Relaxed structures from a DFT study of these cases:
- an O vacancy with added F near the interface of Si4O5N2 on Si(001)
- an O vacancy near the interface of Si4O5N2 on Si(001)

They can include metastable forms and reference structures, such as a clean host or a free molecule. Learned potentials proposed many of the starting structures, and made any amorphous part.

A periodic cell (FH6N22O53Si154, charge -1), relaxed in r2SCAN:
236
Lattice="11.5491 0 0 0 11.5491 0 -0.5436 -0.5228 28.8671" pbc="T T T"
O 10.905 7.303 0.157
O 0.392 11.344 0.294
O 3.302 11.322 0.325
Si 10.296 11.417 0.49
Si 2.191 3.551 0.633
Si 9.293 3.844 0.583
O 5.145 6.02 0.592
Si 4.945 11.25 0.626
Si 4.568 7.531 0.653
Si 5.195 3.281 0.821
Si 9.462 7.447 1.002
Si 2.268 7.582 1.016
Si 1.841 11.346 1.117
Si 9.558 1.784 1.811
O 5.554 8.069 1.835
Si 5.466 5.231 2.037
Si 1.786 5.515 2.014
Si 9.547 9.578 1.958
Si 5.484 1.455 2.132
Si 1.832 1.825 2.221
Si 9.366 5.518 2.235
Si 5.532 9.659 2.287
Si 1.815 9.418 2.377
Si 7.581 1.715 3.265
Si 11.352 1.853 3.409
Si 7.38 5.602 3.425
Si 11.398 5.55 3.425
Si 7.613 9.648 3.392
Si 3.642 5.55 3.503
Si 11.335 9.449 3.51
Si 3.692 1.72 3.624
Si 3.686 9.559 3.738
Si 7.495 3.643 4.739
Si 7.494 7.606 4.71
Si 7.582 -0.071 4.822
Si 11.354 7.491 4.809
Si 11.364 11.44 4.78
Si 3.698 3.677 4.917
Si 11.376 3.695 4.86
Si 3.696 7.505 4.873
Si 3.64 11.443 5.048
Si 9.407 7.523 6.136
Si 1.745 3.674 6.239
Si 5.643 3.662 6.222
Si 9.414 3.691 6.167
Si 1.734 7.526 6.186
Si 5.636 7.549 6.189
Si 5.655 11.421 6.224
Si 9.481 11.434 6.192
Si 1.668 11.428 6.254
Si 9.421 5.621 7.544
Si 1.711 9.467 7.536
Si 9.45 9.469 7.51
Si 1.726 1.772 7.617
Si 5.628 1.757 7.604
Si 9.46 1.78 7.573
Si 1.746 5.621 7.58
Si 5.65 5.618 7.557
Si 5.617 9.475 7.555
Si 3.68 1.747 8.931
Si 7.546 1.74 8.949
Si 3.699 5.627 8.921
Si 11.357 5.626 8.929
Si 3.649 9.488 8.876
Si 7.544 9.477 8.908
Si 11.361 9.476 8.908
Si 11.368 1.771 8.966
Si 7.537 5.619 8.954
Si -0.168 -0.172 10.318
Si 3.661 -0.177 10.293
Si 7.535 -0.182 10.33
Si -0.167 3.692 10.299
Si 3.687 3.674 10.27
Si 7.536 3.664 10.275
Si -0.166 7.579 10.281
Si 3.663 7.59 10.261
Si 7.538 7.575 10.284
Si 9.448 3.645 11.624
Si 1.772 3.666 11.648
Si 5.614 3.67 11.622
Si 5.59 7.646 11.613
Si 9.47 7.596 11.635
Si 1.766 -0.183 11.7
Si 5.571 -0.184 11.668
Si 9.469 -0.178 11.698
Si 1.754 7.55 11.669
Si 5.554 5.676 12.84
Si 9.506 5.612 12.86
Si 5.569 1.741 13.009
Si 9.456 1.753 13.05
Si 1.766 5.585 12.992
Si 1.748 1.754 13.059
Si 1.805 9.451 13.099
Si 5.607 9.503 13.127
Si 9.472 9.469 13.102
Si 7.53 5.784 14.039
Si -0.2 5.481 14.294
Si 3.724 5.667 14.309
Si -0.181 1.717 14.446
Si 7.491 1.731 14.368
Si 3.681 1.804 14.428
Si -0.133 9.365 14.449
Si 7.559 9.611 14.515
Si 3.707 9.413 14.556
Si 7.338 3.865 15.277
Si 7.54 7.545 15.61
Si 3.623 3.791 15.735
Si 0.001 7.342 15.664
Si -0.181 -0.246 15.799
Si 3.719 -0.114 15.805
Si -0.24 3.626 15.836
Si 3.656 7.416 15.901
Si 7.628 -0.009 16.037
Si 9.083 3.869 16.73
Si 5.628 4.451 16.783
Si 9.527 7.104 16.776
Si 5.747 6.808 16.93
Si 1.736 0.156 17.038
Si 1.733 4.421 17.035
H 1.726 1.653 17.059
Si 1.733 6.863 17.211
Si 5.58 -0.016 17.272
N 9.267 5.442 17.398
Si 9.683 -0.042 17.464
O 8.312 2.77 17.767
O 5.375 10.128 18.163
O 6.051 3.964 18.338
N 5.654 1.356 18.412
N 9.785 7.628 18.445
O 10.239 1.131 18.51
O 1.994 3.688 18.512
O 6.245 6.972 18.503
O 9.472 10.236 18.46
Si 6.909 2.609 18.588
Si 9.665 5.992 18.941
Si 1.825 -0.044 19.379
O 3.344 8.729 19.422
Si 9.379 8.94 19.428
O 11.058 5.356 19.466
Si 4.418 9.959 19.479
N 3.556 -0.083 19.585
Si 4.538 1.335 19.77
N 1.033 1.508 19.949
Si 7.107 7.059 19.87
Si 10.854 1.369 20.01
Si 1.924 3.053 19.995
N 7.782 8.657 19.999
O 7.411 2.313 20.093
N 8.446 5.913 20.12
N 1.166 10.058 20.172
Si 2.047 8.551 20.41
N 3.48 2.533 20.559
O 1.278 7.09 20.551
O 7.536 -0.314 20.798
Si 0.414 5.687 20.77
O 10.317 9.087 20.8
O 5.381 9.691 20.755
O 10.537 0.064 20.903
O 10.141 2.557 20.868
O 1.329 4.309 20.947
H 6.123 6.847 20.935
Si 6.982 9.733 21.042
Si 7.046 1.181 21.216
Si -0.183 10.274 21.221
N 5.365 1.166 21.329
Si 8.997 5.645 21.719
F 2.648 8.689 21.874
N 10.738 5.876 22.015
H 2.896 0.523 22.074
Si 3.874 1.614 22.053
Si 9.254 2.677 22.245
O 8.618 4.16 22.245
O 8.004 1.647 22.435
O 8.088 6.69 22.565
O 7.267 9.263 22.585
O 0.39 10.457 22.74
Si 7.208 7.814 23.309
O 5.625 7.411 23.38
O 10.188 2.421 23.537
O 3.948 2.045 23.631
H 1.332 4.83 23.699
Si 10.956 6.174 23.701
O 10.792 7.762 24.054
Si 0.977 10.921 24.199
H 7.067 4.399 24.323
N 0.854 5.479 24.312
O 2.499 -0.056 24.362
O 3.219 8.075 24.383
O 9.653 5.55 24.463
O 0.072 0.594 24.743
Si 4.699 7.505 24.703
Si 3.574 1.046 24.9
Si 10.462 1.69 24.949
N 7.826 7.758 24.913
N 0.871 9.495 25.138
N 7.111 4.956 25.166
Si 8.383 6.096 25.309
Si 10.895 8.766 25.329
O 4.9 0.271 25.421
O 4.597 6.019 25.386
O 9.78 9.931 25.417
O 9.173 0.934 25.581
Si 2.185 8.511 25.566
N 5.372 8.618 25.83
O 10.912 2.834 25.985
Si 1.342 5.563 25.966
Si 7.052 8.834 26.033
N 7.261 10.555 26.021
O 3.027 1.966 26.117
Si 5.737 5.142 26.168
O 1.793 7.089 26.246
Si 8.888 11.027 26.23
O 2.475 4.483 26.394
Si 5.92 -0.081 26.65
O 10.86 7.928 26.709
O 2.95 9.394 26.673
N 5.099 3.671 26.791
N 8.863 6.16 26.939
Si 3.401 3.294 27.004
N -0.001 5.272 27.01
Si 4.447 9.104 27.178
O 6.481 1.296 27.298
Si -0.41 3.639 27.356
O 6.291 6.03 27.422
Si 10.45 6.524 27.419
O 7.452 8.384 27.551
O 9.225 11.025 27.822
Si 6.081 2.752 27.925
Si 7.622 6.797 27.946
N 5.097 10.54 27.884
O 0.729 2.833 28.165
O 4.369 7.886 28.222
O 9.915 3.635 28.381
O 7.448 3.434 28.457
H 1.204 7.308 28.53
N 3.191 2.983 28.72

A periodic cell (FH6N22O53Si154, charge +1), relaxed in r2SCAN:
236
Lattice="11.5491 0 0 0 11.5491 0 -0.5436 -0.5228 28.8671" pbc="T T T"
O 10.909 7.304 0.167
O 3.304 11.331 0.323
O 0.395 11.356 0.298
Si 10.301 11.425 0.497
Si 9.295 3.851 0.574
O 5.151 6.03 0.591
Si 4.945 11.259 0.625
Si 2.195 3.562 0.652
Si 4.571 7.541 0.652
Si 5.198 3.29 0.827
Si 9.464 7.455 1.007
Si 2.271 7.593 1.012
Si 1.845 11.356 1.118
Si 9.559 1.795 1.809
O 5.552 8.078 1.839
Si 5.47 5.243 2.036
Si 1.789 5.531 2.018
Si 9.549 9.588 1.959
Si 5.485 1.463 2.135
Si 1.835 1.832 2.231
Si 9.373 5.523 2.232
Si 5.532 9.669 2.285
Si 1.816 9.428 2.376
Si 7.582 1.725 3.261
Si 11.35 1.864 3.409
Si 7.385 5.611 3.418
Si 11.401 5.564 3.425
Si 7.614 9.659 3.388
Si 3.645 5.565 3.502
Si 11.336 9.461 3.511
Si 3.695 1.729 3.628
Si 3.686 9.572 3.737
Si 7.494 3.654 4.732
Si 7.495 7.617 4.703
Si 7.58 -0.06 4.817
Si 11.352 7.503 4.808
Si 11.36 11.454 4.781
Si 3.697 3.691 4.912
Si 11.376 3.708 4.856
Si 3.695 7.517 4.869
Si 3.639 11.453 5.05
Si 9.404 7.537 6.132
Si 9.474 -0.101 6.192
Si 1.743 3.688 6.232
Si 5.641 3.677 6.212
Si 9.411 3.705 6.159
Si 1.732 7.539 6.181
Si 5.637 7.561 6.181
Si 5.656 11.432 6.22
Si 1.664 -0.108 6.251
Si 5.647 5.632 7.548
Si 9.416 5.635 7.536
Si 1.706 9.479 7.53
Si 5.615 9.486 7.548
Si 9.441 9.482 7.506
Si 1.722 1.787 7.61
Si 5.625 1.773 7.592
Si 9.451 1.8 7.569
Si 1.742 5.633 7.573
Si 3.679 1.76 8.917
Si 7.534 1.769 8.945
Si 3.696 5.638 8.91
Si 7.531 5.636 8.946
Si 11.351 5.637 8.919
Si 3.646 9.501 8.865
Si 7.536 9.493 8.905
Si 11.355 9.49 8.898
Si 11.362 1.786 8.954
Si 3.659 7.602 10.247
Si -0.177 -0.157 10.304
Si 3.66 -0.163 10.277
Si 7.525 -0.157 10.313
Si -0.178 3.703 10.288
Si 3.684 3.685 10.256
Si 7.52 3.694 10.28
Si -0.177 7.592 10.266
Si 7.53 7.587 10.279
Si 1.769 3.662 11.627
Si 5.592 3.695 11.633
Si 9.439 3.653 11.619
Si 1.746 7.566 11.646
Si 9.463 7.614 11.626
Si 5.579 7.669 11.607
Si 1.763 -0.164 11.676
Si 5.567 -0.155 11.653
Si 9.456 -0.151 11.676
Si 9.476 5.625 12.845
Si 5.537 5.71 12.853
Si 1.743 1.76 13.05
Si 5.569 1.76 13.009
Si 9.439 1.764 13.049
Si 1.748 5.591 12.952
Si 1.803 9.469 13.067
Si 5.622 9.532 13.106
Si 9.447 9.5 13.073
Si 7.516 5.784 14.051
Si -0.212 5.438 14.252
Si 3.677 5.669 14.313
Si -0.188 1.703 14.429
Si 7.481 1.729 14.381
Si 3.675 1.802 14.418
Si -0.147 9.441 14.391
Si 3.71 9.486 14.512
Si 7.558 9.639 14.517
Si 7.329 3.862 15.285
Si -0.134 7.387 15.525
Si 7.544 7.564 15.594
Si 3.636 3.784 15.736
Si -0.193 -0.23 15.816
Si 3.731 -0.09 15.823
Si -0.288 3.599 15.827
Si 3.788 7.512 15.869
Si 7.622 -0.004 16.061
Si 1.75 6.717 16.707
Si 9.056 3.865 16.761
Si 5.63 4.44 16.809
Si 9.49 7.088 16.799
Si 1.74 0.174 17.033
Si 1.707 4.251 17.038
Si 5.809 6.789 16.961
H 1.722 1.674 17.056
Si 5.581 -0.029 17.308
N 9.285 5.435 17.424
Si 9.674 -0.035 17.486
O 8.302 2.766 17.792
O 5.354 10.112 18.194
F 1.309 7.961 18.267
N 5.648 1.345 18.439
O 6.039 3.953 18.357
N 9.798 7.637 18.435
O 10.243 1.126 18.534
O 6.281 6.968 18.522
O 9.476 10.236 18.472
Si 6.9 2.598 18.621
O 1.982 3.716 18.562
Si 9.698 6.004 18.963
Si 1.841 -0.028 19.375
Si 9.379 8.94 19.437
O 11.137 5.437 19.456
O 3.381 8.675 19.5
Si 4.424 9.947 19.534
N 3.555 -0.102 19.619
Si 4.542 1.322 19.808
Si 1.803 8.437 19.787
Si 7.133 7.052 19.906
Si 10.856 1.342 20.041
N 1.039 1.499 19.962
Si 1.928 3.041 20.046
N 7.792 8.658 20.018
O 7.403 2.315 20.121
N 8.483 5.917 20.134
N 1.173 10.015 20.097
N 3.486 2.525 20.58
O 1.347 7.104 20.628
O 7.539 -0.311 20.801
Si 0.429 5.685 20.827
O 10.364 9.04 20.78
O 5.392 9.676 20.795
O 10.58 0.015 20.914
O 10.144 2.526 20.893
H 6.133 6.823 20.947
O 1.332 4.302 20.98
Si 6.999 9.736 21.073
Si 7.048 1.178 21.247
Si -0.137 10.223 21.221
N 5.367 1.153 21.357
Si 9.006 5.649 21.749
N 10.748 5.878 22.033
H 2.898 0.528 22.094
Si 3.882 1.614 22.093
O 8.616 4.159 22.236
Si 9.254 2.678 22.272
O 8.009 1.642 22.459
O 8.09 6.713 22.551
O 7.297 9.275 22.605
O 0.518 10.403 22.693
Si 7.218 7.823 23.331
O 5.633 7.432 23.37
O 10.188 2.455 23.559
O 3.949 2.057 23.656
Si 10.96 6.173 23.732
H 1.179 4.662 23.786
O 10.809 7.759 24.071
Si 1.005 10.914 24.192
H 7.071 4.384 24.342
N 0.86 5.467 24.311
O 3.223 8.106 24.335
O 2.517 -0.053 24.372
O 9.634 5.549 24.448
O 0.061 0.582 24.655
Si 4.701 7.521 24.695
Si 3.583 1.051 24.93
N 7.833 7.759 24.925
Si 10.481 1.69 24.954
N 0.876 9.5 25.135
N 7.102 4.964 25.169
Si 8.378 6.094 25.326
Si 10.902 8.77 25.349
O 4.916 0.281 25.425
O 4.592 6.036 25.377
O 9.787 9.933 25.422
Si 2.196 8.517 25.546
O 9.198 0.939 25.594
N 5.375 8.629 25.824
O 10.981 2.818 25.982
Si 1.348 5.561 25.972
Si 7.056 8.842 26.042
N 7.27 10.564 26.024
O 3.025 1.963 26.141
Si 5.726 5.154 26.17
O 1.803 7.091 26.209
Si 8.897 11.031 26.239
O 2.475 4.481 26.397
Si 5.933 -0.07 26.66
O 10.872 7.928 26.722
O 2.958 9.394 26.656
N 5.095 3.681 26.795
N 8.868 6.163 26.947
Si 3.401 3.299 27.021
N 0.005 5.272 27.016
Si 4.452 9.112 27.177
O 6.492 1.309 27.304
Si -0.397 3.634 27.36
O 6.29 6.046 27.416
Si 10.456 6.524 27.432
O 7.454 8.391 27.557
O 9.229 11.026 27.829
Si 6.081 2.764 27.929
N 5.1 10.549 27.884
Si 7.622 6.804 27.953
O 0.728 2.838 28.192
O 4.371 7.896 28.221
O 9.899 3.617 28.345
O 7.437 3.459 28.471
H 1.207 7.318 28.525
N 3.191 2.995 28.734

A periodic cell (FH6N22O53Si154, charge +1), relaxed in r2SCAN:
236
Lattice="11.5491 0 0 0 11.5491 0 -0.5436 -0.5228 28.8671" pbc="T T T"
O 10.909 7.308 0.164
O 3.306 11.331 0.332
O 0.396 11.351 0.302
Si 10.301 11.422 0.493
Si 2.193 3.558 0.639
Si 9.294 3.852 0.586
O 5.149 6.027 0.598
Si 4.948 11.256 0.629
Si 4.571 7.538 0.66
Si 5.198 3.287 0.825
Si 9.465 7.452 1.004
Si 2.27 7.594 1.018
Si 1.845 11.354 1.122
Si 9.559 1.791 1.812
O 5.545 8.072 1.855
Si 5.468 5.237 2.04
Si 1.786 5.526 2.013
Si 9.548 9.586 1.958
Si 5.485 1.462 2.137
Si 1.833 1.833 2.228
Si 9.367 5.526 2.239
Si 5.531 9.666 2.291
Si 1.817 9.428 2.384
Si 7.582 1.724 3.264
Si 11.35 1.862 3.41
Si 7.381 5.612 3.425
Si 11.399 5.561 3.424
Si 7.614 9.658 3.39
Si 3.641 5.561 3.502
Si 11.334 9.461 3.513
Si 3.694 1.729 3.628
Si 3.687 9.573 3.746
Si 7.494 3.653 4.735
Si 7.492 7.617 4.706
Si 7.58 -0.061 4.819
Si 11.352 7.501 4.808
Si 11.359 11.454 4.785
Si 3.696 3.689 4.915
Si 11.375 3.706 4.858
Si 3.694 7.515 4.87
Si 3.64 -0.092 5.056
Si 9.403 7.534 6.132
Si 9.472 -0.102 6.196
Si 1.742 3.686 6.235
Si 5.641 3.675 6.216
Si 9.411 3.703 6.162
Si 1.731 7.537 6.181
Si 5.635 7.56 6.183
Si 5.659 11.434 6.227
Si 1.664 -0.108 6.255
Si 9.415 5.633 7.538
Si 1.706 9.477 7.529
Si 9.442 9.477 7.506
Si 1.722 1.787 7.615
Si 5.629 1.776 7.603
Si 9.45 1.8 7.574
Si 1.742 5.632 7.573
Si 5.646 5.63 7.551
Si 5.614 9.484 7.551
Si 3.68 1.759 8.924
Si 3.696 5.637 8.911
Si 7.531 5.636 8.95
Si 11.351 5.636 8.919
Si 3.644 9.499 8.865
Si 7.537 9.488 8.907
Si 11.355 9.486 8.896
Si 7.539 1.772 8.962
Si 11.361 1.783 8.958
Si 3.658 7.6 10.248
Si -0.174 -0.163 10.303
Si 3.66 -0.168 10.278
Si 7.532 -0.165 10.315
Si -0.179 3.704 10.288
Si 3.684 3.686 10.261
Si 7.525 3.706 10.3
Si -0.176 7.589 10.266
Si 7.532 7.582 10.286
Si 5.572 -0.165 11.647
Si 1.764 3.658 11.626
Si 5.586 3.693 11.645
Si 9.453 3.66 11.637
Si 1.745 7.564 11.647
Si 9.468 7.613 11.632
Si 5.575 7.669 11.61
Si 1.762 -0.171 11.677
Si 9.463 -0.161 11.68
Si 9.489 5.638 12.87
Si 5.538 5.717 12.864
Si 5.574 1.745 13.002
Si 1.738 1.755 13.045
Si 9.442 1.757 13.044
Si 1.742 5.589 12.951
Si 1.804 9.461 13.071
Si 5.626 9.529 13.109
Si 9.455 9.492 13.083
Si 7.519 5.788 14.06
Si -0.19 5.44 14.291
Si 3.657 5.649 14.322
Si -0.192 1.689 14.426
Si 7.486 1.718 14.371
Si 3.678 1.774 14.398
Si -0.137 9.434 14.407
Si 3.711 9.48 14.513
Si 7.562 9.639 14.519
Si 7.333 3.851 15.271
Si -0.087 7.407 15.599
Si 7.561 7.569 15.601
Si 3.655 3.741 15.717
Si -0.193 -0.234 15.819
Si 3.714 -0.096 15.823
Si -0.289 3.576 15.829
Si 3.81 7.52 15.888
Si 7.625 -0.005 16.057
Si 1.818 6.59 16.627
Si 9.05 3.857 16.758
Si 5.637 4.425 16.797
Si 9.497 7.081 16.82
Si 1.728 4.172 17.011
Si 5.828 6.772 16.958
Si 1.729 0.147 17.056
H 1.715 1.649 17.059
Si 5.576 -0.022 17.284
N 9.256 5.431 17.415
Si 9.673 -0.048 17.487
O 8.296 2.758 17.782
O 5.346 10.1 18.133
O 6.037 3.942 18.345
N 5.645 1.336 18.428
O 10.236 1.127 18.518
O 2.003 3.691 18.546
O 6.267 6.944 18.523
N 9.811 7.613 18.458
O 9.481 10.214 18.459
Si 6.896 2.586 18.615
Si 9.674 5.972 18.967
Si 1.822 -0.051 19.406
O 11.081 5.335 19.445
O 3.3 8.711 19.377
Si 9.384 8.931 19.45
Si 4.402 9.932 19.461
N 3.551 -0.105 19.586
Si 4.536 1.309 19.799
Si 7.121 7.04 19.909
Si 10.845 1.362 20.028
N 1.028 1.5 19.958
Si 1.929 3.032 20.04
N 7.785 8.642 20.001
O 7.4 2.303 20.112
N 8.459 5.896 20.136
N 1.163 10.049 20.188
O 1.282 7.076 20.413
Si 2.041 8.549 20.422
N 3.484 2.512 20.577
O 5.371 9.647 20.723
O 7.52 -0.328 20.783
Si 0.418 5.678 20.767
O 10.325 9.075 20.81
O 10.529 0.049 20.903
O 10.137 2.553 20.875
H 6.116 6.824 20.948
O 1.337 4.306 20.954
Si 6.97 9.719 21.042
Si 7.046 1.163 21.238
N 5.364 1.139 21.347
Si -0.186 10.269 21.251
Si 9.007 5.645 21.749
F 2.646 8.618 21.877
N 10.756 5.889 22.009
H 2.899 0.508 22.086
Si 3.88 1.597 22.086
Si 9.258 2.672 22.266
O 8.626 4.156 22.253
O 8.014 1.632 22.442
O 8.087 6.711 22.544
O 7.253 9.262 22.58
O 0.403 10.462 22.75
Si 7.205 7.817 23.323
O 5.625 7.411 23.384
O 10.2 2.42 23.544
O 3.953 2.042 23.648
Si 10.971 6.185 23.712
H 1.253 4.734 23.754
O 10.813 7.77 24.055
Si 0.987 10.927 24.224
H 7.071 4.392 24.333
N 0.865 5.483 24.313
O 2.509 -0.055 24.37
O 9.646 5.562 24.435
O 3.225 8.085 24.388
O 0.082 0.604 24.748
Si 4.701 7.507 24.713
Si 3.58 1.044 24.926
N 7.834 7.761 24.915
Si 10.47 1.695 24.966
N 7.113 4.961 25.167
N 0.878 9.5 25.151
Si 8.387 6.096 25.315
Si 10.902 8.772 25.339
O 4.91 0.273 25.431
O 4.598 6.021 25.392
O 9.787 9.937 25.414
O 9.18 0.939 25.587
Si 2.194 8.517 25.576
N 5.38 8.62 25.836
O 10.921 2.848 25.988
Si 1.349 5.566 25.976
Si 7.06 8.838 26.04
N 7.269 10.558 26.025
O 3.027 1.964 26.134
Si 5.739 5.144 26.174
O 1.794 7.094 26.245
Si 8.894 11.03 26.234
O 2.477 4.482 26.396
Si 5.932 -0.077 26.662
O 10.861 7.93 26.713
O 2.959 9.396 26.685
N 5.102 3.672 26.796
N 8.871 6.158 26.94
Si 3.404 3.298 27.014
N 0.007 5.276 27.02
Si 4.457 9.107 27.187
O 6.494 1.3 27.307
Si -0.405 3.644 27.366
O 6.296 6.033 27.425
Si 10.456 6.527 27.427
O 7.465 8.384 27.554
O 9.233 11.027 27.826
Si 6.086 2.756 27.929
Si 7.629 6.797 27.948
N 5.106 10.544 27.893
O 0.73 2.834 28.175
O 4.383 7.893 28.234
O 9.917 3.641 28.387
O 7.448 3.446 28.467
H 1.203 7.327 28.534
N 3.193 2.992 28.73

A periodic cell (FH6N22O53Si154, net moment 1 μB), relaxed in r2SCAN:
236
Lattice="11.5491 0 0 0 11.5491 0 -0.5436 -0.5228 28.8671" pbc="T T T"
O 10.899 7.311 0.17
O 3.297 11.326 0.321
O 0.387 11.351 0.293
Si 10.292 11.424 0.488
Si 2.189 3.555 0.635
Si 9.287 3.854 0.586
O 5.142 6.026 0.589
Si 4.563 7.537 0.649
Si 4.94 11.255 0.622
Si 5.197 3.288 0.821
Si 9.454 7.455 1.008
Si 2.263 7.588 1.01
Si 1.837 11.351 1.113
Si 9.552 1.791 1.808
O 5.546 8.074 1.834
Si 5.461 5.239 2.035
Si 1.779 5.522 2.009
Si 9.54 9.588 1.957
Si 5.48 1.46 2.129
Si 1.827 1.829 2.22
Si 9.356 5.526 2.239
Si 5.525 9.665 2.283
Si 1.808 9.423 2.373
Si 7.576 1.721 3.261
Si 11.346 1.859 3.405
Si 7.371 5.611 3.425
Si 11.392 5.558 3.421
Si 7.606 9.656 3.388
Si 3.634 5.559 3.497
Si 11.329 9.456 3.507
Si 3.688 1.726 3.62
Si 3.679 9.566 3.733
Si 7.487 3.649 4.732
Si 7.487 7.615 4.706
Si 7.574 -0.064 4.817
Si 11.347 7.498 4.805
Si 11.356 11.448 4.777
Si 3.69 3.685 4.908
Si 11.37 3.703 4.854
Si 3.688 7.512 4.866
Si 3.633 11.449 5.043
Si 9.4 7.53 6.131
Si 9.471 -0.108 6.188
Si 1.738 3.681 6.231
Si 5.634 3.67 6.211
Si 9.407 3.699 6.159
Si 1.727 7.533 6.18
Si 5.629 7.556 6.181
Si 1.661 11.435 6.248
Si 5.648 11.426 6.217
Si 5.642 5.625 7.547
Si 9.413 5.628 7.536
Si 1.704 9.474 7.529
Si 5.609 9.481 7.547
Si 9.44 9.476 7.504
Si 1.719 1.78 7.608
Si 5.619 1.765 7.59
Si 9.45 1.791 7.566
Si 1.739 5.627 7.572
Si 3.675 1.752 8.918
Si 7.532 1.755 8.938
Si 3.693 5.631 8.91
Si 7.528 5.627 8.945
Si 11.35 5.63 8.92
Si 3.643 9.495 8.867
Si 7.533 9.485 8.902
Si 11.354 9.482 8.898
Si 11.36 1.777 8.954
Si 3.658 7.594 10.249
Si -0.176 -0.165 10.306
Si 3.659 -0.17 10.281
Si 7.523 -0.166 10.312
Si -0.177 3.695 10.288
Si 3.683 3.677 10.257
Si 7.519 3.677 10.271
Si -0.175 7.584 10.267
Si 7.529 7.58 10.275
Si 9.436 3.64 11.611
Si 1.769 3.656 11.63
Si 5.597 3.679 11.627
Si 9.462 7.603 11.623
Si 5.581 7.657 11.606
Si 1.762 -0.175 11.681
Si 5.567 -0.168 11.657
Si 9.455 -0.162 11.676
Si 1.747 7.556 11.651
Si 9.479 5.61 12.836
Si 5.543 5.691 12.844
Si 5.568 1.749 13.012
Si 9.445 1.754 13.046
Si 1.756 5.583 12.959
Si 1.747 1.752 13.052
Si 1.805 9.459 13.075
Si 5.617 9.519 13.111
Si 9.45 9.489 13.072
Si 7.521 5.78 14.044
Si -0.216 5.431 14.244
Si 3.7 5.658 14.303
Si -0.183 1.695 14.432
Si 7.488 1.728 14.376
Si 3.676 1.79 14.427
Si -0.149 9.416 14.395
Si 3.712 9.456 14.527
Si 7.559 9.624 14.516
Si 7.342 3.862 15.285
Si -0.12 7.359 15.522
Si 7.546 7.55 15.6
Si 3.634 3.778 15.732
Si -0.178 -0.244 15.81
Si 3.724 -0.109 15.827
Si -0.264 3.596 15.823
Si 3.751 7.464 15.866
Si 7.63 -0.009 16.05
Si 9.078 3.866 16.752
Si 5.633 4.439 16.799
Si 1.714 6.761 16.848
Si 9.506 7.088 16.794
Si 5.792 6.791 16.949
Si 1.719 4.302 17.035
Si 1.739 0.141 17.061
H 1.723 1.641 17.072
Si 5.588 -0.03 17.296
N 9.303 5.432 17.423
Si 9.688 -0.035 17.474
O 8.313 2.765 17.777
F 1.415 7.539 18.233
O 5.378 10.111 18.181
O 6.052 3.954 18.348
N 5.664 1.347 18.424
N 9.804 7.635 18.434
O 10.253 1.138 18.512
O 6.285 6.966 18.509
O 9.486 10.239 18.461
Si 6.914 2.6 18.606
O 1.989 3.714 18.552
Si 9.716 6.004 18.964
Si 1.843 -0.056 19.413
Si 9.4 8.945 19.432
O 11.135 5.419 19.478
O 3.385 8.706 19.519
Si 4.44 9.952 19.517
N 3.574 -0.09 19.595
Si 4.551 1.328 19.788
Si 7.143 7.058 19.886
Si 10.864 1.362 20.02
N 1.044 1.501 19.958
Si 1.93 3.037 20.033
N 7.804 8.66 20.004
O 7.42 2.314 20.107
N 8.487 5.918 20.13
N 1.211 10.058 20.228
N 3.493 2.526 20.57
Si 2.113 8.544 20.584
O 1.37 7.04 20.725
O 7.563 -0.309 20.798
Si 0.443 5.671 20.842
O 10.347 9.078 20.793
O 5.415 9.707 20.787
O 10.548 0.05 20.898
O 10.15 2.55 20.876
H 6.146 6.838 20.935
O 1.322 4.266 20.992
Si 7.017 9.739 21.058
Si 7.062 1.179 21.232
Si -0.165 10.269 21.242
N 5.381 1.163 21.342
Si 9.005 5.638 21.742
N 10.737 5.854 22.044
H 2.919 0.514 22.083
Si 3.891 1.611 22.071
O 8.611 4.151 22.245
Si 9.264 2.676 22.258
O 8.02 1.64 22.449
O 8.088 6.69 22.565
O 7.308 9.267 22.595
O 0.383 10.465 22.764
Si 7.22 7.818 23.319
O 5.63 7.434 23.369
O 10.201 2.431 23.546
O 3.951 2.051 23.642
Si 10.955 6.164 23.728
H 1.241 4.717 23.76
O 10.804 7.752 24.075
Si 0.971 10.936 24.224
H 7.071 4.39 24.337
N 0.856 5.466 24.321
O 3.217 8.101 24.342
O 2.496 -0.046 24.366
O 9.641 5.543 24.471
Si 4.696 7.52 24.689
O 0.072 0.611 24.767
Si 3.572 1.052 24.912
N 7.828 7.757 24.922
Si 10.458 1.703 24.965
N 0.868 9.504 25.147
N 7.103 4.962 25.17
Si 8.377 6.095 25.324
Si 10.895 8.77 25.344
O 4.899 0.274 25.422
O 4.591 6.033 25.372
O 9.779 9.935 25.417
Si 2.189 8.521 25.548
O 9.167 0.941 25.581
N 5.369 8.624 25.824
O 10.898 2.854 25.996
Si 1.344 5.567 25.976
Si 7.05 8.838 26.037
N 7.259 10.559 26.02
O 3.022 1.971 26.124
Si 5.725 5.154 26.165
O 1.798 7.098 26.221
Si 8.885 11.032 26.229
O 2.475 4.49 26.405
Si 5.92 -0.075 26.652
O 10.858 7.938 26.726
O 2.955 9.398 26.657
N 5.094 3.681 26.792
Si 3.399 3.3 27.012
N 0.003 5.285 27.025
N 8.861 6.164 26.951
Si 4.447 9.109 27.174
O 6.479 1.304 27.297
Si -0.411 3.652 27.369
O 6.283 6.043 27.417
Si 10.448 6.533 27.433
O 7.445 8.39 27.555
O 9.221 11.031 27.821
Si 6.081 2.762 27.921
N 5.095 10.544 27.883
Si 7.614 6.804 27.951
O 0.73 2.837 28.165
O 4.363 7.893 28.219
O 9.922 3.652 28.402
O 7.45 3.443 28.45
H 1.201 7.317 28.523
N 3.19 2.988 28.726
